Relaxed point defects in Ag2CdSnTe4 (I-42m)

Each is one defect in a periodic cell, named by the atoms that it adds and removes. Nearby atoms may have rearranged, and its site needn't be the most stable one. Unless it was free, the lattice is the bulk crystal's, which may come from another functional.

One Te vacancy (Ag12Cd6Sn6Te23, charge +2), relaxed in r2SCAN+rVV10:
47
Lattice="3.2081 -9.6242 -6.4692 3.2081 9.6242 -6.4692 9.6242 -3.2081 6.4692" pbc="T T T"
Ag 6.39 -3.202 -9.565
Te 7.995 -4.88 -8.156
Te 11.117 -1.577 -8.16
Te 4.738 -1.604 -8.132
Te 4.906 4.698 -8.116
Sn 6.383 -6.458 -6.529
Cd 9.704 -3.399 -6.488
Cd 3.267 3.141 -6.387
Sn 5.883 -0.807 -5.742
Te 4.968 -4.687 -4.889
Te 14.378 -1.611 -4.862
Te 8.387 -1.417 -4.875
Te 4.766 7.878 -4.856
Te 8.06 -7.858 -4.817
Te 11.354 -4.894 -4.764
Te 11.289 1.567 -4.841
Te 7.94 4.798 -4.788
Te 4.909 1.522 -4.673
Ag 6.748 -9.931 -3.794
Ag 2.944 -6.018 -3.782
Ag 6.441 -2.779 -3.441
Ag 3.041 0.05 -3.267
Ag 12.807 -3.159 -3.234
Ag 12.879 3.109 -3.156
Ag 9.534 6.394 -3.173
Ag 9.594 -6.275 -3.146
Ag 9.766 0.147 -3.05
Ag 6.476 3.169 -3.127
Te 11.103 -8.09 -1.774
Te 7.978 -4.534 -1.812
Te 4.711 -1.539 -1.692
Te 1.508 1.664 -1.677
Te 11.193 4.745 -1.71
Te 11.264 -1.609 -1.613
Te 8.062 1.619 -1.575
Sn 9.587 -9.676 -0.088
Cd 12.682 -6.52 -0.08
Sn 3.23 -3.24 -0.058
Sn 9.623 -3.151 0.003
Cd 6.404 -0.018 0.049
Sn 9.718 3.159 0.035
Cd 12.819 6.366 -0.038
Cd 6.839 -5.959 0.277
Te 11.136 -4.828 1.633
Te 7.994 -1.684 1.705
Te 11.296 1.611 1.714
Ag 9.59 0.019 3.135

One Te vacancy (Ag12Cd6Sn6Te23, charge +1, atomic moments summing to 0.7 μB), relaxed in r2SCAN+rVV10:
47
Lattice="3.2081 -9.6242 -6.4692 3.2081 9.6242 -6.4692 9.6242 -3.2081 6.4692" pbc="T T T"
Ag 6.381 -3.216 -9.596
Te 4.767 -1.56 -8.198
Te 11.114 -1.592 -8.154
Te 7.973 -4.858 -8.14
Te 4.912 4.709 -8.113
Sn 6.376 -6.46 -6.535
Cd 9.591 -3.317 -6.439
Cd 3.261 3.139 -6.382
Sn 5.537 -0.988 -5.528
Te 4.966 -4.695 -4.9
Te 14.361 -1.612 -4.872
Te 8.253 -1.384 -4.91
Te 4.766 7.875 -4.863
Te 8.054 -7.864 -4.819
Te 11.312 -4.858 -4.824
Te 11.311 1.544 -4.793
Te 7.947 4.817 -4.768
Te 4.952 1.641 -4.731
Ag 6.758 -9.948 -3.792
Ag 2.919 -6.003 -3.805
Ag 12.783 -3.17 -3.257
Ag 6.504 -2.889 -3.337
Ag 3.16 0.092 -3.299
Ag 9.63 -6.285 -3.18
Ag 12.92 3.135 -3.175
Ag 9.563 6.409 -3.173
Ag 9.713 0.075 -3.096
Ag 6.475 3.203 -3.088
Te 11.11 -8.102 -1.778
Te 8.04 -4.603 -1.742
Te 4.749 -1.546 -1.667
Te 1.537 1.633 -1.698
Te 11.206 4.739 -1.713
Te 11.267 -1.6 -1.625
Te 8.073 1.612 -1.602
Cd 12.741 -6.476 -0.181
Sn 9.575 -9.668 -0.095
Sn 3.243 -3.234 -0.059
Sn 9.678 -3.159 0.016
Cd 6.426 -0.002 0.05
Sn 9.687 3.172 0.02
Cd 12.82 6.376 -0.041
Cd 6.867 -5.972 0.354
Te 11.213 -4.823 1.637
Te 8.026 -1.683 1.693
Te 11.27 1.626 1.681
Ag 9.612 0.018 3.139

One Cd vacancy (Ag12Cd5Sn6Te24, charge -2), relaxed in r2SCAN+rVV10:
47
Lattice="3.2081 -9.6242 -6.4692 3.2081 9.6242 -6.4692 9.6242 -3.2081 6.4692" pbc="T T T"
Ag 6.496 -3.136 -9.799
Ag 9.53 -0.105 -9.809
Ag 6.32 3.151 -9.804
Te 7.989 -4.807 -8.161
Te 4.831 -1.583 -8.171
Te 11.248 -1.532 -8.162
Te 7.982 1.578 -8.183
Te 4.858 4.834 -8.158
Sn 6.381 -6.472 -6.572
Cd 9.669 -3.214 -6.493
Sn 6.412 -0.001 -6.499
Cd 9.606 3.188 -6.473
Sn 12.854 -0.043 -6.39
Sn 6.37 6.421 -6.389
Te 14.528 -1.694 -5.013
Te 4.707 8.102 -5.031
Te 7.956 -7.98 -4.797
Te 4.863 -4.873 -4.826
Te 11.289 -4.853 -4.811
Te 8.009 -1.565 -4.819
Te 4.823 1.555 -4.805
Te 11.278 1.627 -4.777
Te 8.05 4.856 -4.773
Ag 6.408 -3.208 -3.254
Ag 12.909 -3.119 -3.329
Ag 6.417 3.212 -3.256
Ag 9.639 -6.429 -3.249
Ag 9.64 0.021 -3.224
Ag 3.154 0.091 -3.131
Ag 12.764 3.302 -3.124
Ag 9.706 6.35 -3.106
Te 11.187 -8.071 -1.652
Te 8.048 -4.787 -1.677
Te 4.756 -1.663 -1.656
Te 11.216 -1.654 -1.674
Te 8.009 1.607 -1.647
Te 1.494 1.493 -1.473
Te 11.338 4.921 -1.437
Sn 9.675 3.235 -0.075
Cd 12.828 -6.43 0.004
Sn 9.622 -3.212 0.02
Cd 6.375 -0.029 0.032
Cd 12.825 0.04 -0.001
Te 11.215 -4.771 1.699
Te 8.057 -1.637 1.706
Te 11.174 1.637 1.686
Ag 9.714 -0.061 3.324

One Sn vacancy (Ag12Cd6Sn5Te24, charge -4), relaxed in r2SCAN+rVV10:
47
Lattice="3.2081 -9.6242 -6.4692 3.2081 9.6242 -6.4692 9.6242 -3.2081 6.4692" pbc="T T T"
Cd 6.398 0.011 -12.834
Ag 9.559 0.135 -9.592
Ag 6.554 3.157 -9.575
Ag 6.328 -3.106 -9.54
Te 8.022 -4.833 -8.131
Te 11.219 -1.592 -8.142
Te 4.819 4.811 -8.114
Te 7.789 1.368 -7.955
Te 5.051 -1.347 -7.929
Cd 3.377 -3.055 -6.628
Cd 9.481 3.046 -6.629
Sn 6.412 -6.379 -6.474
Sn 12.833 -0.028 -6.471
Cd 9.489 -3.101 -6.289
Cd 3.316 3.082 -6.268
Te 7.787 -1.405 -5.023
Te 5.014 1.364 -5.022
Te 8.005 -8.01 -4.834
Te 4.82 -4.829 -4.81
Te 11.296 -4.797 -4.804
Te 11.231 1.552 -4.818
Te 7.989 4.811 -4.817
Te 14.395 -1.546 -4.709
Te 4.86 7.993 -4.728
Ag 6.552 -3.148 -3.356
Ag 9.535 -0.171 -3.372
Ag 6.241 3.125 -3.382
Ag 9.624 -6.382 -3.252
Ag 3.284 0.134 -3.338
Ag 12.829 3.187 -3.246
Ag 12.904 -3.299 -3.07
Te 4.78 -1.644 -1.754
Te 8.044 1.64 -1.802
Te 11.21 -1.573 -1.653
Te 11.21 -8.012 -1.637
Te 7.995 -4.803 -1.635
Te 1.618 1.6 -1.641
Te 11.203 4.788 -1.627
Cd 6.425 0.014 -0.106
Sn 3.207 -3.196 -0.006
Sn 9.664 -3.23 -0.04
Sn 9.577 3.158 -0.003
Te 8.057 -1.622 1.623
Te 11.222 -4.789 1.669
Te 11.245 1.68 1.678
Ag 6.406 -3.205 3.224
Ag 9.635 0.024 3.232

One Sn vacancy (Ag12Cd6Sn5Te24, charge -2), relaxed in r2SCAN+rVV10:
47
Lattice="3.2081 -9.6242 -6.4692 3.2081 9.6242 -6.4692 9.6242 -3.2081 6.4692" pbc="T T T"
Cd 6.415 0.012 -12.858
Ag 6.277 -3.101 -9.614
Ag 9.471 0.232 -9.575
Ag 6.682 3.044 -9.582
Te 7.982 -4.791 -8.189
Te 4.904 4.766 -8.159
Te 11.18 -1.513 -8.139
Te 5.041 -1.399 -7.893
Te 7.734 1.321 -7.754
Cd 3.294 -3.086 -6.623
Cd 9.51 3.075 -6.614
Sn 6.418 -6.39 -6.487
Sn 6.414 6.419 -6.459
Cd 9.488 -3.068 -6.364
Sn 12.845 -0.02 -6.438
Cd 3.333 3.075 -6.399
Te 7.787 -1.406 -4.956
Te 5.021 1.409 -4.964
Te 7.992 -7.988 -4.818
Te 4.814 -4.837 -4.837
Te 11.264 -4.786 -4.838
Te 11.245 1.565 -4.802
Te 8.018 4.834 -4.807
Te 14.416 -1.572 -4.703
Te 4.862 8.006 -4.724
Ag 6.474 -3.157 -3.332
Ag 9.55 -0.137 -3.341
Ag 3.275 0.097 -3.34
Ag 6.293 3.171 -3.348
Ag 9.641 -6.385 -3.243
Ag 12.857 3.163 -3.221
Ag 9.582 6.461 -3.204
Ag 12.925 -3.374 -3.1
Te 8.056 1.654 -1.753
Te 11.204 -8.052 -1.665
Te 7.992 -4.791 -1.685
Te 4.767 -1.638 -1.72
Te 11.217 -1.638 -1.702
Te 1.636 1.603 -1.672
Te 11.222 4.809 -1.663
Cd 6.418 0.01 -0.067
Sn 9.626 -3.234 -0.032
Sn 9.609 3.201 -0.02
Te 8.055 -1.62 1.638
Te 11.258 1.646 1.627
Te 11.207 -4.785 1.656
Ag 9.657 0.021 3.215

One Sn vacancy (Ag12Cd6Sn5Te24, charge -3, atomic moments summing to 0.7 μB), relaxed in r2SCAN+rVV10:
47
Lattice="3.2081 -9.6242 -6.4692 3.2081 9.6242 -6.4692 9.6242 -3.2081 6.4692" pbc="T T T"
Cd 6.412 0.017 -12.85
Ag 6.286 -3.098 -9.597
Ag 9.504 0.205 -9.583
Ag 6.642 3.08 -9.581
Te 7.989 -4.805 -8.172
Te 11.197 -1.544 -8.143
Te 4.881 4.787 -8.14
Te 5.04 -1.376 -7.903
Te 7.756 1.332 -7.83
Cd 3.326 -3.079 -6.634
Cd 9.498 3.056 -6.624
Sn 6.417 -6.385 -6.487
Sn 6.412 6.426 -6.458
Sn 12.838 -0.028 -6.449
Cd 3.333 3.069 -6.37
Cd 9.48 -3.074 -6.347
Te 7.787 -1.41 -4.961
Te 5.011 1.399 -4.961
Te 7.994 -7.995 -4.824
Te 4.813 -4.84 -4.831
Te 11.27 -4.788 -4.833
Te 11.244 1.564 -4.808
Te 8.02 4.833 -4.815
Te 14.41 -1.56 -4.704
Te 4.861 8.008 -4.722
Ag 6.293 3.17 -3.359
Ag 6.489 -3.165 -3.336
Ag 9.551 -0.137 -3.348
Ag 3.266 0.093 -3.339
Ag 9.634 -6.38 -3.248
Ag 12.848 3.168 -3.215
Ag 9.602 6.451 -3.211
Ag 12.918 -3.349 -3.099
Te 8.053 1.65 -1.767
Te 11.2 -8.039 -1.653
Te 7.993 -4.8 -1.658
Te 4.773 -1.639 -1.724
Te 11.212 -1.623 -1.69
Te 1.626 1.606 -1.667
Te 11.214 4.8 -1.643
Cd 6.42 0.016 -0.078
Sn 9.642 -3.234 -0.035
Sn 9.596 3.183 -0.01
Te 8.057 -1.621 1.631
Te 11.259 1.651 1.634
Te 11.208 -4.799 1.659
Ag 9.649 0.031 3.215

One Sn vacancy (Ag12Cd6Sn5Te24, charge -1, atomic moments summing to 0.7 μB), relaxed in r2SCAN+rVV10:
47
Lattice="3.2081 -9.6242 -6.4692 3.2081 9.6242 -6.4692 9.6242 -3.2081 6.4692" pbc="T T T"
Cd 6.425 0.006 -12.876
Ag 6.285 -3.097 -9.617
Ag 9.448 0.235 -9.567
Te 7.986 -4.799 -8.191
Te 4.897 4.768 -8.171
Te 11.188 -1.497 -8.143
Te 5.047 -1.379 -7.905
Te 7.691 1.312 -7.747
Cd 3.323 -3.098 -6.581
Cd 9.495 3.061 -6.581
Sn 6.422 -6.399 -6.487
Sn 6.414 6.413 -6.466
Cd 9.515 -3.097 -6.389
Sn 12.855 -0.007 -6.442
Cd 3.313 3.105 -6.41
Te 7.798 -1.396 -5.029
Te 5.004 1.415 -5.002
Te 7.979 -7.996 -4.8
Te 4.863 -4.817 -4.805
Te 11.274 -4.795 -4.816
Te 11.222 1.545 -4.791
Te 8.005 4.825 -4.799
Te 14.437 -1.557 -4.723
Te 4.868 8.002 -4.735
Ag 6.283 3.158 -3.357
Ag 6.532 -3.118 -3.325
Ag 9.529 -0.15 -3.319
Ag 3.289 0.101 -3.341
Ag 9.635 -6.394 -3.246
Ag 12.849 3.167 -3.229
Ag 9.575 6.464 -3.207
Ag 3.475 -6.57 -3.124
Ag 12.928 -3.332 -3.13
Te 11.229 -8.026 -1.658
Te 7.976 -4.819 -1.673
Te 11.203 -1.666 -1.686
Te 4.771 -1.641 -1.724
Te 1.64 1.612 -1.683
Te 8.038 1.651 -1.729
Te 11.213 4.809 -1.674
Sn 9.605 -3.256 -0.018
Cd 6.403 -0.002 -0.05
Sn 9.616 3.203 -0.022
Te 8.054 -1.626 1.648
Te 11.254 1.652 1.644
Te 11.219 -4.79 1.663
Ag 9.65 0.023 3.214

One interstitial Te atom (Ag12Cd6Sn6Te25, charge -2), loosely relaxed in r2SCAN+rVV10:
49
Lattice="3.2081 -9.6242 -6.4692 3.2081 9.6242 -6.4692 9.6242 -3.2081 6.4692" pbc="T T T"
Ag 6.305 -3.133 -9.664
Ag 8.25 -0.959 -9.631
Te 8.215 -4.514 -8.228
Te 8.286 1.308 -8.19
Te 5.138 4.987 -8.095
Te 4.84 -1.438 -8.048
Te 11.887 -1.704 -7.456
Sn 6.692 -6.24 -6.529
Cd 3.391 3.459 -6.503
Cd 3.275 -3.132 -6.415
Sn 6.472 0.145 -6.401
Cd 9.733 -3.072 -6.276
Te 3.996 7.839 -5.506
Te 7.945 4.225 -5.374
Te 7.649 -8.325 -4.867
Te 4.897 -4.853 -4.867
Te 4.804 1.653 -4.768
Te 11.225 -4.998 -4.682
Te 8.007 -1.458 -4.71
Te 11.299 1.897 -4.601
Te 14.62 -1.424 -4.508
Ag 9.569 5.71 -3.829
Te 7.601 7.792 -3.73
Ag 9.479 -6.861 -3.452
Ag 6.418 -3.25 -3.262
Ag 12.822 -3.204 -3.336
Ag 3.129 0.068 -3.189
Ag 9.686 0.137 -3.213
Ag 6.476 3.271 -3.195
Ag 3.553 -6.39 -2.93
Ag 12.989 3.334 -2.929
Te 8.347 -4.705 -1.92
Te 4.851 -1.546 -1.789
Te 1.727 1.984 -1.815
Te 11.139 5.012 -1.776
Te 11.386 -1.446 -1.712
Te 11.215 -7.984 -1.558
Te 8.095 1.729 -1.574
Cd 6.841 -6.471 -0.341
Cd 12.721 -12.266 -0.22
Sn 9.803 -3.104 -0.097
Cd 6.412 0.036 -0.039
Sn 9.746 3.339 0.001
Sn 3.402 -2.938 0.241
Sn 9.823 -9.331 0.473
Te 7.934 -1.848 1.548
Te 11.205 -4.75 1.671
Te 11.122 1.575 1.695
Ag 9.313 -0.049 3.096

One interstitial Te atom (Ag12Cd6Sn6Te25, charge -1, atomic moments summing to 0.6 μB), relaxed in r2SCAN+rVV10:
49
Lattice="3.2081 -9.6242 -6.4692 3.2081 9.6242 -6.4692 9.6242 -3.2081 6.4692" pbc="T T T"
Ag 6.288 -3.106 -9.683
Ag 8.109 -0.828 -9.685
Te 8.191 -4.511 -8.234
Te 8.27 1.361 -8.153
Te 4.848 -1.402 -8.073
Te 5.17 4.913 -8.095
Te 11.996 -1.874 -7.522
Sn 6.625 -6.19 -6.561
Cd 3.392 3.426 -6.491
Cd 3.266 -3.06 -6.41
Sn 6.472 0.149 -6.389
Cd 9.734 -3.086 -6.295
Te 4.1 7.764 -5.548
Te 8.021 4.236 -5.23
Te 7.607 -8.213 -4.881
Te 4.876 -4.798 -4.868
Te 11.23 -4.975 -4.703
Te 8.019 -1.47 -4.733
Te 4.796 1.625 -4.749
Te 14.58 -1.465 -4.598
Te 11.319 1.783 -4.623
Te 7.463 7.849 -3.612
Ag 9.47 -6.813 -3.49
Ag 6.432 -3.231 -3.259
Ag 12.787 -3.181 -3.318
Ag 3.157 0.013 -3.157
Ag 9.658 0.094 -3.185
Ag 6.423 3.241 -3.165
Ag 3.542 -6.436 -3.03
Ag 13.013 3.226 -2.954
Te 8.328 -4.706 -1.9
Te 1.736 1.962 -1.836
Te 11.207 4.931 -1.766
Te 4.883 -1.563 -1.735
Te 11.343 -1.474 -1.668
Te 11.216 -7.903 -1.595
Te 8.069 1.707 -1.584
Cd 6.863 -6.461 -0.289
Cd 12.775 -12.32 -0.243
Sn 9.747 -3.109 -0.062
Cd 6.371 0.094 0.018
Sn 9.714 3.322 -0.02
Sn 3.474 -3.058 0.223
Sn 9.838 -9.352 0.344
Te 7.963 -1.73 1.594
Te 11.17 -4.736 1.702
Te 11.142 1.612 1.669
Ag 6.455 -3.807 2.663
Ag 9.37 0.031 3.15

One interstitial Ag atom (Ag13Cd6Sn6Te24, charge +1), relaxed in r2SCAN+rVV10:
49
Lattice="3.2081 -9.6242 -6.4692 3.2081 9.6242 -6.4692 9.6242 -3.2081 6.4692" pbc="T T T"
Ag 6.55 -3.097 -9.505
Te 4.818 4.845 -8.156
Te 8.061 -4.866 -8.101
Te 4.793 -1.563 -8.095
Te 11.175 -1.526 -8.125
Te 7.966 1.559 -8.136
Cd 3.235 -9.571 -6.497
Sn 6.407 -6.439 -6.504
Sn 12.824 -0.013 -6.474
Cd 9.623 3.129 -6.457
Cd 3.267 3.21 -6.452
Sn 6.407 6.406 -6.478
Cd 9.591 -3.152 -6.419
Sn 6.42 -0.014 -6.445
Te 7.987 -7.99 -4.811
Te 4.871 -4.851 -4.822
Te 11.205 -4.825 -4.766
Te 14.474 -1.514 -4.814
Te 4.817 1.534 -4.776
Te 11.23 1.507 -4.767
Te 8.071 4.892 -4.836
Te 4.821 7.991 -4.835
Te 8.027 -1.505 -4.726
Ag 12.958 -3.26 -3.401
Ag 6.361 3.314 -3.432
Ag 6.368 -9.603 -3.289
Ag 6.436 -3.208 -3.283
Ag 9.632 -6.462 -3.197
Ag 3.248 -6.365 -3.199
Ag 3.171 0.003 -3.175
Ag 9.539 6.401 -3.054
Ag 9.649 0.01 -3.005
Te 11.218 -8.122 -1.712
Te 7.99 -4.854 -1.712
Te 4.769 -1.669 -1.711
Te 1.577 1.699 -1.747
Te 7.97 1.759 -1.664
Te 11.259 4.801 -1.693
Te 11.273 -1.771 -1.642
Cd 12.814 -6.495 -0.018
Sn 9.613 -3.385 -0.015
Cd 6.33 -0.015 -0.028
Ag 9.652 0.026 0.007
Sn 9.623 3.338 0.003
Te 7.982 -1.761 1.623
Te 11.242 -4.835 1.688
Te 11.294 1.796 1.679
Ag 9.609 0.018 2.989
Ag 9.606 -6.448 3.175

One interstitial Cd atom (Ag12Cd7Sn6Te24, charge +1, atomic moments summing to 0.7 μB), relaxed in r2SCAN+rVV10:
49
Lattice="3.2081 -9.6242 -6.4692 3.2081 9.6242 -6.4692 9.6242 -3.2081 6.4692" pbc="T T T"
Ag 9.514 0.016 -9.78
Ag 6.554 -3.119 -9.466
Te 4.836 4.838 -8.167
Te 8.101 -4.876 -8.095
Te 4.787 -1.546 -8.12
Te 11.156 -1.489 -8.144
Te 7.959 1.566 -8.124
Cd 3.254 -9.551 -6.497
Sn 6.432 -6.429 -6.51
Sn 12.827 -0.015 -6.479
Sn 6.396 6.392 -6.466
Cd 9.597 -3.119 -6.433
Sn 6.432 -0.034 -6.444
Cd 9.605 3.11 -6.417
Cd 3.411 3.179 -6.412
Te 7.958 -8.002 -4.796
Te 4.866 -4.864 -4.843
Te 14.471 -1.517 -4.817
Te 11.244 1.504 -4.755
Te 8.084 4.91 -4.817
Te 4.785 7.96 -4.834
Te 11.073 -4.725 -4.687
Te 8.015 -1.536 -4.736
Te 4.853 1.482 -4.739
Ag 12.94 -3.25 -3.415
Ag 6.372 3.316 -3.444
Ag 6.424 -3.229 -3.294
Ag 9.594 -6.476 -3.18
Ag 3.252 -6.376 -3.214
Ag 3.152 -0.023 -3.181
Ag 9.623 0.004 -3.056
Ag 9.529 6.444 -3.045
Te 11.351 4.912 -1.783
Te 11.213 -8.118 -1.725
Te 7.938 -4.881 -1.699
Te 4.737 -1.711 -1.731
Te 1.614 1.688 -1.728
Te 11.268 -1.738 -1.598
Te 7.939 1.722 -1.64
Cd 12.842 -6.503 -0.054
Cd 6.224 -0.008 -0.071
Sn 9.615 -3.455 -0.031
Cd 9.653 0.097 0.016
Sn 9.651 3.505 0.041
Te 7.989 -1.747 1.566
Te 11.268 -4.869 1.665
Te 11.384 1.698 1.675
Ag 9.629 0.001 3.049
Ag 9.621 -6.454 3.178

One interstitial Sn atom (Ag12Cd6Sn7Te24, charge +1, atomic moments summing to 0.6 μB), relaxed in r2SCAN+rVV10:
49
Lattice="3.2081 -9.6242 -6.4692 3.2081 9.6242 -6.4692 9.6242 -3.2081 6.4692" pbc="T T T"
Ag 6.385 -3.188 -9.682
Ag 9.609 0.097 -9.511
Te 7.963 -4.836 -8.164
Te 4.751 4.737 -8.204
Te 4.839 -1.56 -8.137
Te 7.938 1.662 -8.089
Te 11.236 -1.625 -7.966
Sn 6.331 6.313 -6.564
Cd 3.266 -9.564 -6.458
Sn 6.352 -6.355 -6.455
Cd 3.233 -3.172 -6.451
Sn 6.422 -0.017 -6.457
Cd 9.506 -3.327 -6.371
Te 8.017 -7.952 -4.82
Te 11.275 -4.864 -4.785
Te 4.806 -4.768 -4.769
Te 7.985 -1.569 -4.767
Te 14.408 -1.622 -4.799
Te 11.251 1.546 -4.822
Te 4.872 1.571 -4.787
Te 8.027 4.825 -4.809
Te 4.831 7.967 -4.787
Ag 3.192 -6.417 -3.306
Ag 6.396 3.249 -3.251
Ag 9.626 -6.391 -3.194
Ag 6.379 -3.159 -3.191
Ag 12.828 -3.223 -3.22
Ag 9.679 -0.052 -3.241
Ag 3.211 0.04 -3.235
Ag 9.771 6.411 -3.058
Te 8.172 1.742 -1.807
Te 11.248 -7.98 -1.682
Te 8.026 -4.763 -1.696
Te 11.221 -1.651 -1.671
Te 1.628 1.658 -1.691
Te 4.758 -1.579 -1.635
Te 11.337 4.754 -1.632
Cd 6.575 0.216 -0.157
Sn 9.736 -9.56 0.022
Cd 6.489 -6.41 -0.012
Sn 9.671 -3.261 0.013
Cd 12.815 -0.062 0.026
Sn 9.675 3.235 0.011
Te 8.077 -1.543 1.63
Te 11.265 -4.812 1.703
Te 11.23 1.636 1.666
Sn 4.934 -1.501 1.824
Ag 9.637 -6.453 3.154
Ag 9.646 0.054 3.253

Te in place of one Ag atom (Ag11Cd6Sn6Te25, charge +1), loosely relaxed in r2SCAN+rVV10:
48
Lattice="3.2081 -9.6242 -6.4692 3.2081 9.6242 -6.4692 9.6242 -3.2081 6.4692" pbc="T T T"
Ag 6.399 -3.176 -9.67
Te 7.957 -4.865 -8.186
Te 4.722 -1.582 -8.215
Te 11.149 -1.623 -8.236
Te 4.701 4.888 -7.947
Te 8.276 1.289 -7.752
Sn 6.38 -6.505 -6.592
Sn 12.739 -0.066 -6.568
Cd 9.591 -3.252 -6.503
Cd 15.876 -3.151 -6.508
Sn 6.299 -0.195 -6.399
Sn 6.397 6.515 -6.357
Cd 9.724 3.309 -6.233
Te 4.94 -4.675 -5.022
Te 11.328 -4.786 -4.858
Te 14.522 -1.299 -4.881
Te 8.003 -7.928 -4.844
Te 8.018 -1.63 -4.761
Te 4.869 1.553 -4.787
Te 4.711 8.079 -4.811
Te 11.292 1.486 -4.747
Te 7.946 4.888 -4.723
Ag 13.005 -3.079 -3.486
Ag 6.408 -9.596 -3.394
Ag 9.641 -6.302 -3.327
Ag 6.432 -3.197 -3.158
Ag 9.645 -0.061 -3.175
Ag 3.204 0.007 -3.245
Ag 6.426 3.177 -3.197
Te 3.856 -6.006 -2.507
Te 11.066 -8.096 -1.803
Te 1.542 1.586 -1.753
Te 8.008 -4.851 -1.661
Te 11.221 -1.765 -1.734
Te 4.733 -1.645 -1.671
Te 8.028 1.568 -1.679
Te 11.225 4.699 -1.717
Cd 12.636 -6.457 -0.161
Sn 9.592 -3.249 -0.029
Cd 6.383 -0.034 0.003
Sn 9.608 3.166 -0.041
Cd 12.666 -0.194 0.089
Te 11.228 -4.78 1.628
Te 8.045 -1.654 1.64
Te 11.215 1.653 1.66
Ag 9.681 -6.447 3.129
Ag 9.606 0.02 3.17
Ag 6.465 -3.204 3.279

Te in place of one Ag atom (Ag11Cd6Sn6Te25, charge +2, atomic moments summing to 0.6 μB), relaxed in r2SCAN+rVV10:
48
Lattice="3.2081 -9.6242 -6.4692 3.2081 9.6242 -6.4692 9.6242 -3.2081 6.4692" pbc="T T T"
Ag 6.472 -3.187 -9.668
Te 8.067 -4.839 -8.177
Te 4.886 -1.543 -8.176
Te 11.133 -1.537 -8.158
Te 7.95 1.582 -8.081
Te 4.593 4.968 -7.894
Sn 6.567 -6.536 -6.587
Cd 9.632 -3.234 -6.429
Sn 6.447 -0.066 -6.404
Cd 9.627 3.137 -6.383
Sn 6.482 6.387 -6.365
Cd 3.158 3.04 -6.302
Te 5.067 -4.658 -5.082
Te 14.317 -1.744 -5.015
Te 8.081 -7.97 -4.779
Te 11.35 -4.793 -4.798
Te 7.981 -1.674 -4.731
Te 4.893 1.496 -4.72
Te 11.252 1.499 -4.714
Te 8.06 4.824 -4.726
Te 4.904 8 -4.744
Te 2.871 -5.997 -3.738
Ag 9.711 -6.348 -3.255
Ag 6.391 -9.494 -3.246
Ag 9.57 -0.059 -3.192
Ag 3.184 -0.045 -3.227
Ag 6.467 3.175 -3.241
Ag 6.409 -3.253 -3.065
Ag 12.824 -3.16 -3.133
Te 11.207 -8.082 -1.73
Te 1.629 1.647 -1.735
Te 11.141 4.836 -1.662
Te 8.04 -4.898 -1.638
Te 4.742 -1.647 -1.632
Te 11.155 -1.646 -1.606
Te 8.044 1.607 -1.637
Cd 12.747 -6.321 -0.151
Sn 9.528 -9.568 -0.093
Cd 0.192 -0.154 -0.125
Sn 9.584 -3.28 0.019
Cd 6.435 -0.054 0.021
Sn 9.649 3.171 0.011
Te 11.205 -4.824 1.669
Te 8.068 -1.663 1.683
Te 11.258 1.672 1.712
Ag 9.537 -6.349 3.21
Ag 9.644 0.015 3.156
Ag 6.378 -3.111 3.282

Te in place of one Sn atom (Ag12Cd6Sn5Te25, charge +1, atomic moments summing to 0.7 μB), relaxed in r2SCAN+rVV10:
48
Lattice="3.2081 -9.6242 -6.4692 3.2081 9.6242 -6.4692 9.6242 -3.2081 6.4692" pbc="T T T"
Ag 6.413 -3.208 -9.724
Te 8.057 1.622 -8.269
Te 4.775 -1.612 -8.233
Te 11.245 -1.587 -8.151
Te 4.827 4.831 -8.156
Te 7.977 -4.808 -8.116
Sn 6.417 -6.431 -6.474
Cd 9.663 -3.221 -6.456
Te 6.427 0.013 -6.467
Sn 12.819 -0.013 -6.481
Sn 6.412 6.384 -6.477
Te 8.011 -7.976 -4.797
Te 11.268 -4.87 -4.791
Te 4.872 -4.805 -4.816
Te 14.431 -1.553 -4.815
Te 11.25 1.572 -4.816
Te 7.981 4.819 -4.798
Te 4.84 7.974 -4.827
Te 8.059 -1.605 -4.702
Te 4.769 1.601 -4.695
Ag 6.44 -9.655 -3.295
Ag 3.222 -6.365 -3.267
Ag 12.825 -3.187 -3.29
Ag 9.634 -6.423 -3.219
Ag 6.422 -3.213 -3.193
Ag 3.169 -0.018 -3.169
Ag 9.655 0.021 -3.179
Ag 6.389 3.226 -3.197
Ag 12.822 3.201 -3.249
Ag 9.611 6.405 -3.243
Te 11.189 -8.061 -1.667
Te 8.065 -4.788 -1.675
Te 11.222 -1.643 -1.655
Te 1.604 1.649 -1.67
Te 8.033 1.641 -1.659
Te 11.198 4.783 -1.685
Te 4.777 -1.64 -1.644
Cd 6.414 -6.409 -0.003
Cd 12.803 -6.426 0.002
Sn 9.626 -3.212 0.006
Cd 6.418 -0.009 0.012
Cd 12.825 0.024 0.006
Sn 9.645 3.207 -0.012
Cd 12.821 6.402 -0.006
Te 11.206 -4.783 1.673
Te 8.044 -1.648 1.67
Te 11.185 1.628 1.686
Ag 9.593 -0.008 3.228
